Relaxed surfaces of In3CoCu2 (Cmmm)

Miller indices refer to the conventional cell with roughly a = 5.3 Å, b = 9.3 Å, c = 4.5 Å. A slab's termination, or an adsorbate's site, needn't be the most stable one. Unless it was free, the lattice is the bulk crystal's, which may come from another functional.

A (001) slab (2 Co, 4 Cu and 6 In atoms, net moment 0.1 μB), relaxed in RPBE with the first 6 atoms held:
12
Lattice="5.2659 0 0 2.633 4.8122 0 0 0 21.122" pbc="T T F"
In 2.633 1.486 9.431
In 5.266 3.326 9.431
In 0 0 11.691
Co 2.633 0 11.691
Cu 1.316 2.406 11.691
Cu 3.949 2.406 11.691
In 0 0 6.935
Cu 1.316 2.406 7.177
Cu 3.949 2.406 7.177
Co 2.633 0 7.262
In 2.633 1.536 14.033
In 5.266 3.276 14.033

A (001) slab (2 Co, 4 Cu and 6 In atoms, net moment 0.1 μB), relaxed in RPBE with the first 6 atoms held:
12
Lattice="5.2659 0 0 2.633 4.8122 0 0 0 21.122" pbc="T T F"
In 0 0 5.685
Cu 1.316 2.406 5.927
Cu 3.949 2.406 5.927
Co 2.633 0 6.012
In 2.633 1.486 8.181
In 5.266 3.326 8.181
Cu 1.316 2.406 10.404
Cu 3.949 2.406 10.404
Co 2.633 0 10.481
In 0 0 10.597
In 2.633 1.548 12.785
In 5.266 3.264 12.785

A (001) slab with CO added as an adsorbate (1 C, 2 Co, 4 Cu, 6 In and 1 O atoms, net moment 0.6 μB), relaxed in RPBE with the first 6 atoms held:
14
Lattice="5.2659 0 0 2.633 4.8122 0 0 0 21.122" pbc="T T F"
In 2.633 1.536 5.839
In 5.266 3.276 5.839
In 0 0 8.181
Co 2.633 0 8.181
Cu 1.316 2.406 8.181
Cu 3.949 2.406 8.181
In 2.633 1.466 10.444
In 5.266 3.342 10.444
Cu 1.316 2.401 12.674
Cu 3.95 2.401 12.674
In 2.632 4.806 12.791
Co 5.265 4.807 12.786
C 5.265 4.804 14.536
O 5.265 4.8 15.703
